Relaxed point defects in TaCu3Te4 (I-42m)

Each is one defect in a periodic cell, named by the atoms that it adds and removes. Nearby atoms may have rearranged, and its site needn't be the most stable one. Unless it was free, the lattice is the bulk crystal's, which may come from another functional.

Cu in place of one Ta atom (Cu19Ta5Te24, charge -2, atomic moments summing to 1.5 μB), relaxed in r2SCAN+rVV10:
48
Lattice="2.9951 -8.9854 -5.9221 2.9951 8.9854 -5.9221 8.9854 -2.9951 5.9221" pbc="T T T"
Cu 5.994 -0.023 -11.782
Cu 5.899 -2.973 -8.931
Te 7.461 -1.483 -7.497
Te 4.499 1.476 -7.478
Te 4.445 -4.476 -7.413
Cu 6.015 0.023 -5.966
Cu 5.938 -5.979 -5.903
Ta 2.996 -2.918 -5.875
Ta 8.981 -2.947 -5.92
Ta 3.017 3.001 -5.927
Te 4.505 -7.497 -4.506
Te 13.452 -4.514 -4.497
Te 7.47 -4.514 -4.432
Te 10.54 -1.454 -4.414
Te 4.576 -1.405 -4.386
Te 7.464 1.49 -4.414
Te 4.514 4.546 -4.404
Cu 5.975 -8.934 -3.049
Cu 3.064 -6.048 -3.022
Cu 12.001 -3.076 -3.022
Cu 6 -3.007 -2.963
Cu 8.988 -0.004 -2.967
Cu 5.973 3 -2.953
Cu 8.946 -5.989 -2.937
Cu 2.956 -0.079 -2.897
Te 10.532 -10.55 -1.48
Te 7.505 -7.546 -1.49
Te 4.46 -4.481 -1.52
Te 10.429 -4.461 -1.507
Te 1.439 -1.489 -1.488
Te 7.523 -1.523 -1.502
Te 4.456 1.51 -1.492
Te 10.461 1.516 -1.509
Te 7.492 4.479 -1.489
Cu 9.068 -9.056 -0.069
Cu 2.923 -2.958 -0.075
Ta 6.012 -5.966 0.001
Ta 5.997 0.002 0.021
Cu 8.975 3.002 0.043
Cu 9.002 -2.972 0.051
Te 10.487 -7.54 1.486
Te 7.502 -4.446 1.54
Te 4.443 -1.553 1.479
Te 10.5 -1.501 1.54
Te 7.497 1.52 1.551
Cu 9.032 -5.989 2.962
Cu 5.991 -2.934 3.023
Cu 8.929 -0.05 3.006

Cu in place of one Ta atom (Cu19Ta5Te24, charge -3, atomic moments summing to 0.8 μB), loosely relaxed in r2SCAN+rVV10:
48
Lattice="2.9951 -8.9854 -5.9221 2.9951 8.9854 -5.9221 8.9854 -2.9951 5.9221" pbc="T T T"
Cu 5.972 -0.002 -11.782
Cu 5.891 -2.977 -8.916
Te 7.459 -1.487 -7.487
Te 4.497 1.48 -7.466
Te 4.428 -4.494 -7.406
Cu 6.02 0.029 -5.963
Cu 5.897 -6.016 -5.882
Ta 8.971 -2.953 -5.913
Ta 3 -2.942 -5.856
Ta 3.019 3.017 -5.922
Te 4.495 -7.536 -4.454
Te 13.464 -4.515 -4.476
Te 7.452 -4.533 -4.434
Te 10.543 -1.461 -4.414
Te 4.576 -1.401 -4.385
Te 7.46 1.491 -4.397
Te 4.524 4.563 -4.407
Cu 5.995 -8.951 -3.023
Cu 3.081 -6.049 -2.996
Cu 12.006 -3.075 -3.015
Cu 6.009 -3 -2.967
Cu 8.991 -0.008 -2.967
Cu 8.949 -5.992 -2.939
Cu 2.951 -0.077 -2.902
Cu 5.965 3.007 -2.946
Te 10.533 -10.563 -1.515
Te 7.508 -7.537 -1.474
Te 4.464 -4.46 -1.507
Te 10.451 -4.482 -1.506
Te 1.415 -1.46 -1.501
Te 7.527 -1.521 -1.497
Te 4.442 1.515 -1.495
Te 10.473 1.524 -1.521
Te 7.486 4.499 -1.492
Cu 9.075 -9.072 -0.079
Cu 2.918 -2.919 -0.096
Ta 6.003 -5.97 0.009
Cu 9.028 -2.974 0.031
Ta 5.991 0.015 0.014
Cu 8.991 3.018 0.027
Te 10.476 -7.57 1.496
Te 7.521 -4.447 1.507
Te 4.457 -1.551 1.47
Te 10.501 -1.496 1.536
Te 7.496 1.539 1.52
Cu 9.048 -5.977 2.944
Cu 6.005 -2.957 2.994
Cu 8.902 -0.051 2.974

Cu in place of one Ta atom (Cu19Ta5Te24, charge -1, atomic moments summing to 0.8 μB), relaxed in r2SCAN+rVV10:
48
Lattice="2.9951 -8.9854 -5.9221 2.9951 8.9854 -5.9221 8.9854 -2.9951 5.9221" pbc="T T T"
Cu 5.984 -0.041 -11.78
Cu 5.909 -3.005 -8.918
Te 7.465 -1.487 -7.5
Te 4.502 1.473 -7.492
Te 4.431 -4.462 -7.396
Cu 6.019 0.027 -5.973
Cu 5.937 -5.971 -5.906
Ta 2.991 -2.865 -5.882
Ta 8.995 -2.945 -5.924
Ta 3.013 2.994 -5.935
Te 4.497 -7.498 -4.536
Te 13.458 -4.54 -4.488
Te 7.47 -4.504 -4.447
Te 4.591 -1.392 -4.377
Te 10.551 -1.445 -4.412
Te 7.465 1.505 -4.43
Te 4.514 4.54 -4.414
Cu 5.965 -8.935 -3.074
Cu 3.077 -6.043 -3.02
Cu 12.004 -3.083 -3.032
Cu 6.007 -3.007 -2.962
Cu 8.988 0.007 -2.979
Cu 5.974 3 -2.951
Cu 8.928 -5.986 -2.944
Cu 2.953 -0.09 -2.887
Cu 9.003 6.047 -2.873
Te 10.541 -10.536 -1.458
Te 7.504 -7.56 -1.511
Te 4.469 -4.478 -1.523
Te 10.399 -4.44 -1.523
Te 1.434 -1.516 -1.484
Te 7.52 -1.507 -1.506
Te 4.443 1.517 -1.493
Te 10.442 1.521 -1.498
Te 7.506 4.46 -1.484
Cu 9.071 -9.039 -0.059
Cu 2.929 -2.963 -0.073
Ta 6.032 -5.97 -0.006
Ta 5.983 -0.003 0.016
Cu 8.989 -2.955 0.058
Cu 8.961 2.992 0.075
Te 10.523 -7.532 1.48
Te 7.506 -4.448 1.55
Te 4.446 -1.572 1.492
Te 10.5 -1.5 1.55
Te 7.476 1.504 1.564
Cu 9.016 -6.024 2.954
Cu 8.941 -0.035 3.018

Ta in place of one Te atom (Cu18Ta7Te23, charge +1), loosely relaxed in r2SCAN+rVV10:
48
Lattice="2.9951 -8.9854 -5.9221 2.9951 8.9854 -5.9221 8.9854 -2.9951 5.9221" pbc="T T T"
Cu 5.917 -3.072 -8.647
Te 7.555 -1.308 -7.666
Te 4.486 1.49 -7.452
Te 4.538 -4.793 -7.243
Ta 8.87 -2.886 -6.016
Cu 6.045 -0.009 -5.988
Ta 3.021 -3.091 -5.883
Cu 12.015 -0.095 -5.87
Ta 3.023 3.066 -5.912
Cu 5.763 6.169 -5.856
Cu 5.576 -6.924 -5.724
Ta 3.262 -8.424 -5.3
Te 7.458 -4.654 -4.542
Te 7.459 1.547 -4.481
Te 4.583 -1.503 -4.441
Te 10.397 -1.469 -4.407
Te 13.654 -4.386 -4.348
Te 4.495 4.56 -4.302
Cu 5.722 -8.676 -3.912
Cu 3.025 -6.397 -3.449
Ta 5.561 -6.156 -3.214
Cu 5.912 -3.266 -3.004
Cu 11.953 -2.993 -3.005
Cu 3.009 -0.072 -2.988
Cu 8.861 -6.089 -2.941
Cu 8.933 0.075 -2.915
Cu 6.065 3.055 -2.894
Te 7.353 -7.707 -1.662
Te 10.515 -4.613 -1.564
Te 7.498 -1.644 -1.613
Te 4.568 1.422 -1.554
Te 4.174 -4.457 -1.522
Te 10.471 1.603 -1.484
Te 7.547 4.595 -1.413
Te 10.614 -10.507 -1.341
Te 1.421 -1.111 -1.252
Ta 5.962 -5.956 -0.165
Cu 9.045 -3.062 -0.072
Ta 6.119 -0.039 -0.037
Cu 9.086 3.124 0.105
Te 7.536 -4.483 1.441
Te 10.509 -1.554 1.444
Te 4.576 -1.571 1.456
Te 7.575 1.554 1.521
Te 10.35 -7.456 1.575
Cu 8.986 -0.075 2.919
Cu 6.117 -2.982 2.995
Cu 9.053 -5.778 3.144

Ta in place of one Te atom (Cu18Ta7Te23, charge +3), loosely relaxed in r2SCAN+rVV10:
48
Lattice="2.9951 -8.9854 -5.9221 2.9951 8.9854 -5.9221 8.9854 -2.9951 5.9221" pbc="T T T"
Cu 5.918 -3.088 -8.751
Te 7.475 -1.332 -7.628
Te 4.666 1.474 -7.604
Te 4.502 -4.718 -7.305
Ta 3.122 3.034 -6.056
Ta 8.969 -2.8 -6.015
Ta 3.026 -3.061 -5.9
Cu 12.122 -0.181 -5.875
Cu 6.011 0.003 -5.947
Cu 5.76 6.073 -5.852
Ta 3.24 -8.763 -5.634
Cu 5.238 -6.698 -5.467
Te 7.559 -4.462 -4.467
Te 7.427 1.586 -4.463
Te 13.586 -4.461 -4.434
Te 4.576 -1.495 -4.415
Te 10.474 -1.428 -4.37
Te 4.502 4.466 -4.311
Cu 5.321 -8.53 -3.638
Cu 3.434 -6.681 -3.62
Cu 2.966 -0.027 -3.062
Ta 5.941 -5.999 -2.977
Cu 11.987 -3.01 -2.974
Cu 8.934 0.098 -2.952
Cu 8.839 -6.055 -2.872
Cu 5.965 -3.12 -2.91
Cu 5.954 2.948 -2.746
Te 10.628 -10.583 -1.458
Te 7.459 -7.734 -1.513
Te 10.511 -4.563 -1.54
Te 4.278 -4.478 -1.503
Te 7.451 -1.471 -1.512
Te 1.434 -1.354 -1.454
Te 10.486 1.596 -1.514
Te 4.243 1.515 -1.391
Te 7.524 4.574 -1.437
Cu 9.027 -2.99 -0.101
Ta 6.054 -5.929 -0.037
Ta 5.951 0.066 0.013
Cu 9.008 3.042 0.055
Te 10.546 -1.482 1.344
Te 7.605 -4.395 1.493
Te 4.348 -1.437 1.506
Te 10.583 -7.677 1.554
Te 7.51 1.559 1.564
Cu 9.086 -6.018 2.912
Cu 5.982 -2.937 2.901
Cu 9 -0.077 2.882

Ta in place of one Te atom (Cu18Ta7Te23, charge -1), loosely relaxed in r2SCAN+rVV10:
48
Lattice="2.9951 -8.9854 -5.9221 2.9951 8.9854 -5.9221 8.9854 -2.9951 5.9221" pbc="T T T"
Cu 5.886 -3.057 -8.742
Te 7.46 -1.417 -7.505
Te 4.561 1.514 -7.499
Te 4.436 -4.631 -7.313
Ta 9.022 -2.863 -5.969
Ta 3.092 3.051 -5.956
Cu 12.162 -0.142 -5.869
Cu 5.976 0.01 -5.922
Cu 5.834 6.128 -5.805
Ta 3.363 -8.641 -5.573
Cu 5.263 -6.756 -5.536
Te 7.398 -4.532 -4.699
Te 13.649 -4.363 -4.38
Te 4.525 -1.479 -4.402
Te 10.517 -1.404 -4.352
Te 7.417 1.498 -4.405
Te 4.52 4.529 -4.287
Cu 3.417 -6.761 -3.57
Cu 5.264 -8.614 -3.542
Ta 5.903 -6.137 -3.052
Cu 8.758 -6.067 -3.088
Cu 5.929 -3.221 -3.018
Cu 2.955 -0.012 -2.991
Cu 11.971 -3.025 -2.943
Cu 8.947 0.06 -2.902
Cu 5.998 2.977 -2.817
Te 10.34 -4.537 -1.643
Te 7.454 -1.6 -1.586
Te 7.518 -7.673 -1.473
Te 4.269 -4.505 -1.518
Te 10.503 1.578 -1.496
Te 7.56 4.552 -1.475
Te 10.655 -10.558 -1.443
Te 1.451 -1.359 -1.401
Te 4.394 1.468 -1.423
Ta 5.952 -6 -0.078
Ta 11.942 -5.925 -0.046
Cu 8.988 -3.02 -0.03
Ta 6.069 0.027 -0.019
Cu 9.136 3.158 0.046
Te 10.504 -1.497 1.411
Te 10.599 -7.56 1.526
Te 7.526 -4.483 1.486
Te 4.467 -1.396 1.516
Te 7.581 1.623 1.474
Cu 9.079 -5.975 2.947
Cu 6.036 -2.932 2.93
Cu 8.97 -0.028 2.872

Ta in place of one Te atom (Cu18Ta7Te23, charge +2, atomic moments summing to 0.7 μB), loosely relaxed in r2SCAN+rVV10:
48
Lattice="2.9951 -8.9854 -5.9221 2.9951 8.9854 -5.9221 8.9854 -2.9951 5.9221" pbc="T T T"
Cu 5.916 -3.089 -8.747
Te 7.477 -1.325 -7.653
Te 4.659 1.479 -7.601
Te 4.501 -4.712 -7.289
Ta 8.962 -2.794 -6.019
Cu 6.034 0.012 -5.953
Ta 3.119 3.018 -6.038
Ta 3.026 -3.029 -5.89
Cu 12.135 -0.17 -5.873
Cu 5.773 6.096 -5.844
Ta 3.233 -8.769 -5.587
Cu 5.209 -6.755 -5.504
Te 7.569 -4.445 -4.483
Te 13.559 -4.483 -4.426
Te 4.592 -1.483 -4.413
Te 10.484 -1.427 -4.374
Te 7.424 1.568 -4.424
Te 4.496 4.478 -4.324
Cu 5.337 -8.57 -3.668
Cu 3.409 -6.674 -3.634
Cu 2.98 -0.025 -3.053
Ta 5.92 -6.023 -3.044
Cu 11.984 -3.01 -2.971
Cu 8.826 -6.06 -2.897
Cu 5.968 -3.137 -2.915
Cu 8.953 0.094 -2.941
Cu 5.947 2.962 -2.757
Te 7.454 -7.717 -1.503
Te 10.492 -4.561 -1.549
Te 4.284 -4.476 -1.494
Te 7.457 -1.485 -1.518
Te 10.494 1.585 -1.493
Te 7.514 4.581 -1.462
Te 10.644 -10.584 -1.44
Te 1.439 -1.333 -1.43
Te 4.266 1.512 -1.393
Ta 6.017 -5.945 -0.065
Cu 9.019 -2.993 -0.086
Ta 5.973 0.064 0.013
Cu 8.987 3.054 0.03
Te 10.537 -1.489 1.364
Te 7.589 -4.426 1.49
Te 4.394 -1.443 1.504
Te 10.57 -7.635 1.561
Te 7.522 1.567 1.562
Cu 9.078 -5.993 2.947
Cu 6.007 -2.944 2.914
Cu 9.002 -0.068 2.895

Ta in place of one Cu atom (Cu17Ta7Te24, charge +4), loosely relaxed in r2SCAN+rVV10:
48
Lattice="2.9951 -8.9854 -5.9221 2.9951 8.9854 -5.9221 8.9854 -2.9951 5.9221" pbc="T T T"
Ta 5.959 0.047 -11.779
Cu 5.943 -3.043 -8.945
Cu 9.041 0.009 -8.754
Te 7.471 -1.573 -7.512
Te 4.538 1.299 -7.455
Te 4.528 -4.553 -7.427
Cu 6.181 -5.878 -5.982
Ta 3.077 -3.06 -5.857
Ta 9.001 -2.989 -5.891
Cu 12.031 -0.18 -5.878
Cu 6.179 -0.075 -5.917
Cu 5.769 6.224 -5.874
Te 13.422 -4.61 -4.504
Te 4.73 -7.395 -4.425
Te 4.567 -1.423 -4.447
Te 7.525 1.526 -4.449
Te 4.523 4.505 -4.432
Te 7.562 -4.556 -4.329
Te 10.47 -1.442 -4.331
Cu 11.966 -3.084 -3.097
Cu 5.989 -3.003 -3.065
Cu 2.997 0.043 -3.065
Cu 6.008 2.998 -2.983
Ta 3.019 -5.979 -2.945
Cu 8.892 -0.028 -2.89
Cu 9.025 -6.024 -2.832
Cu 11.818 3.059 -2.823
Te 10.474 -10.526 -1.562
Te 1.434 -1.356 -1.587
Te 4.479 1.501 -1.58
Te 10.602 -4.537 -1.465
Te 4.36 -4.25 -1.453
Te 7.454 -1.6 -1.489
Te 10.332 1.526 -1.463
Te 7.483 4.504 -1.536
Te 7.604 -7.567 -1.398
Ta 6.013 -5.962 -0.064
Ta 11.996 0.057 -0.07
Cu 9.017 -3.072 -0.049
Ta 6.005 0.036 -0.013
Cu 8.789 2.967 0.023
Te 10.484 -1.492 1.391
Te 7.468 -4.443 1.487
Te 4.422 -1.462 1.492
Te 10.282 -7.491 1.605
Te 7.498 1.472 1.611
Cu 5.919 -2.975 2.91
Cu 9.027 -0.06 2.965

Ta in place of one Cu atom (Cu17Ta7Te24, charge +2), loosely relaxed in r2SCAN+rVV10:
48
Lattice="2.9951 -8.9854 -5.9221 2.9951 8.9854 -5.9221 8.9854 -2.9951 5.9221" pbc="T T T"
Cu 5.974 -3.008 -8.895
Cu 8.78 0.515 -8.458
Ta 6.521 2.496 -8.28
Te 7.468 -1.516 -7.455
Te 4.455 -4.457 -7.418
Te 4.252 1.31 -7.431
Ta 8.608 2.544 -6.279
Cu 6.358 0.474 -6.187
Cu 6.158 -5.797 -6.038
Ta 9.014 -2.975 -5.879
Ta 3.041 -2.999 -5.757
Te 4.692 -7.401 -4.603
Te 4.663 -1.258 -4.625
Te 13.43 -4.614 -4.483
Te 10.565 -1.451 -4.41
Te 4.555 4.588 -4.442
Te 7.484 -4.482 -4.326
Te 7.503 1.453 -4.153
Cu 11.818 -3.232 -3.072
Cu 5.884 -2.885 -3.104
Cu 2.974 -0.007 -3.138
Cu 9.01 -6.025 -2.995
Cu 5.938 3.07 -2.918
Cu 8.993 -0.168 -2.827
Te 1.396 -1.489 -1.7
Te 10.487 -10.57 -1.581
Te 4.395 1.505 -1.601
Te 10.495 1.499 -1.59
Te 7.51 4.525 -1.521
Te 10.438 -4.584 -1.394
Te 4.476 -4.182 -1.37
Te 7.363 -1.572 -1.431
Te 7.812 -7.524 -1.318
Cu 8.954 2.942 -0.103
Cu 8.788 -3.155 0.03
Ta 5.905 0.063 0.025
Ta 11.972 5.934 -0.023
Cu 2.861 -2.617 0.073
Ta 11.921 0.075 0.072
Cu 9.311 -9.049 0.153
Te 7.244 -4.692 1.316
Te 10.339 -1.561 1.387
Te 7.539 1.518 1.48
Te 4.351 -1.283 1.699
Te 10.778 -7.736 1.816
Cu 8.935 -6.084 2.665
Cu 5.958 -3.036 2.763
Cu 9.002 -0.01 2.952

Ta in place of one Cu atom (Cu17Ta7Te24, charge +3, atomic moments summing to 0.7 μB), loosely relaxed in r2SCAN+rVV10:
48
Lattice="2.9951 -8.9854 -5.9221 2.9951 8.9854 -5.9221 8.9854 -2.9951 5.9221" pbc="T T T"
Cu 5.937 -2.992 -8.916
Cu 9.042 0.028 -8.76
Te 7.483 -1.548 -7.49
Te 4.54 -4.537 -7.426
Te 4.532 1.326 -7.425
Cu 6.178 -5.894 -5.982
Ta 3.064 -3.051 -5.853
Ta 9 -2.994 -5.888
Ta 14.924 -2.96 -5.865
Cu 12.032 -0.17 -5.883
Cu 6.164 -0.053 -5.908
Cu 5.767 6.211 -5.883
Te 4.727 -7.435 -4.474
Te 13.405 -4.601 -4.502
Te 4.565 -1.429 -4.434
Te 7.516 1.485 -4.387
Te 4.498 4.532 -4.415
Te 7.549 -4.552 -4.335
Te 10.491 -1.469 -4.339
Cu 11.974 -3.082 -3.052
Ta 3.037 -5.969 -2.96
Cu 5.999 -2.995 -3.043
Cu 2.991 0.026 -3.048
Cu 5.998 3.014 -2.994
Cu 9.046 -6.029 -2.884
Cu 8.934 -0.055 -2.89
Cu 11.811 3.056 -2.859
Te 10.471 -10.517 -1.575
Te 1.409 -1.375 -1.587
Te 4.482 1.503 -1.59
Te 10.571 -4.537 -1.46
Te 7.466 -1.591 -1.478
Te 10.362 1.508 -1.473
Te 7.48 4.512 -1.548
Te 7.621 -7.549 -1.42
Te 4.41 -4.246 -1.406
Ta 5.974 -6.024 -0.053
Cu 9.007 -3.068 -0.028
Ta 6.001 0.033 -0.015
Ta 11.989 0.049 -0.044
Cu 8.815 2.975 -0.022
Te 10.477 -1.502 1.411
Te 7.44 -4.464 1.466
Te 4.412 -1.462 1.485
Te 10.28 -7.48 1.568
Te 7.527 1.474 1.571
Cu 5.924 -2.967 2.898
Cu 9.035 -0.043 2.977

Ta in place of one Cu atom (Cu17Ta7Te24, charge +1, atomic moments summing to 0.7 μB), loosely relaxed in r2SCAN+rVV10:
48
Lattice="2.9951 -8.9854 -5.9221 2.9951 8.9854 -5.9221 8.9854 -2.9951 5.9221" pbc="T T T"
Cu 5.935 -3.049 -8.904
Ta 6.482 2.602 -8.345
Cu 8.475 0.686 -8.166
Te 4.457 -4.517 -7.416
Te 7.484 -1.622 -7.443
Te 4.282 1.306 -7.334
Cu 6.669 0.673 -6.478
Ta 8.644 2.641 -6.243
Cu 6.16 -5.849 -6.039
Ta 9.039 -3.034 -5.868
Ta 2.967 -3.051 -5.812
Te 4.736 -7.461 -4.586
Te 4.53 -1.408 -4.543
Te 13.426 -4.587 -4.444
Te 10.541 -1.439 -4.419
Te 4.558 4.582 -4.425
Te 7.474 -4.521 -4.334
Te 7.472 1.448 -4.202
Cu 11.857 -3.138 -3.05
Cu 5.933 -2.922 -3.062
Cu 2.94 0.019 -3.112
Cu 9.019 -6.041 -2.997
Cu 8.994 -0.115 -2.87
Cu 5.953 3.059 -2.921
Te 1.356 -1.454 -1.677
Te 10.45 -10.589 -1.555
Te 4.412 1.486 -1.616
Te 10.507 1.512 -1.603
Te 10.446 -4.56 -1.452
Te 7.437 -1.573 -1.472
Te 7.543 4.477 -1.51
Te 7.765 -7.555 -1.379
Te 4.454 -4.133 -1.344
Cu 9.001 2.916 -0.058
Cu 8.842 -3.139 0.008
Ta 5.953 0.042 -0.007
Ta 11.952 5.957 0.01
Cu 9.247 -9.046 0.125
Cu 2.807 -2.615 0.068
Ta 11.919 0.089 0.078
Te 7.299 -4.647 1.317
Te 10.345 -1.543 1.389
Te 7.557 1.492 1.496
Te 4.452 -1.381 1.583
Te 10.7 -7.737 1.783
Cu 8.944 -6.044 2.684
Cu 5.978 -3.071 2.789
Cu 8.974 -0.058 2.983
